Relaxed crystal structures

W2MnB2 (Immm), relaxed in r2SCAN:
{"group": "Immm", "cell": {"a": 7.083, "b": 4.691, "c": 3.165}, "sites": [["Mn", "2a", 0, 0, 0], ["W", "4f", 0.2043, 0.5, 0], ["B", "4h", 0, 0.3055, 0.5]]}

TaReMnB2 (P4/mbm), relaxed in r2SCAN:
{"group": "P4/mbm", "cell": {"a": 5.837, "c": 6.348}, "sites": [["Mn", "4e", 0, 0, 0.2317], ["Re", "4g", 0.1747, 0.6747, 0], ["Ta", "4h", 0.179, 0.679, 0.5], ["B", "8k", 0.3872, 0.8872, 0.2424]]}

ReMnB2 (Amm2), relaxed in r2SCAN:
{"group": "Amm2", "cell": {"a": 2.997, "b": 3.084, "c": 8.088}, "sites": [["Mn", "2a", 0, 0, 0.14], ["Re", "2b", 0.5, 0, 0.8546], ["B", "2a", 0, 0, 0.4411], ["B", "2b", 0.5, 0, 0.5686]]}

ReMnB2 (Pmc21), relaxed in r2SCAN:
{"group": "Pmc2_1", "cell": {"a": 2.99, "b": 4.3, "c": 5.833}, "sites": [["Mn", "2a", 0, 0.8659, 0.177], ["Re", "2b", 0.5, 0.6326, 0.8197], ["B", "2a", 0, 0.35, 0.029], ["B", "2b", 0.5, 0.1313, 0.9655]]}

TcMnB2 (I41md), relaxed in r2SCAN:
{"group": "I4_1md", "cell": {"a": 3.026, "c": 16.166}, "sites": [["Mn", "4a", 0, 0, 0.695], ["Tc", "4a", 0, 0, 0.3024], ["B", "4a", 0, 0, 0.1599], ["B", "4a", 0, 0, 0.8461]]}
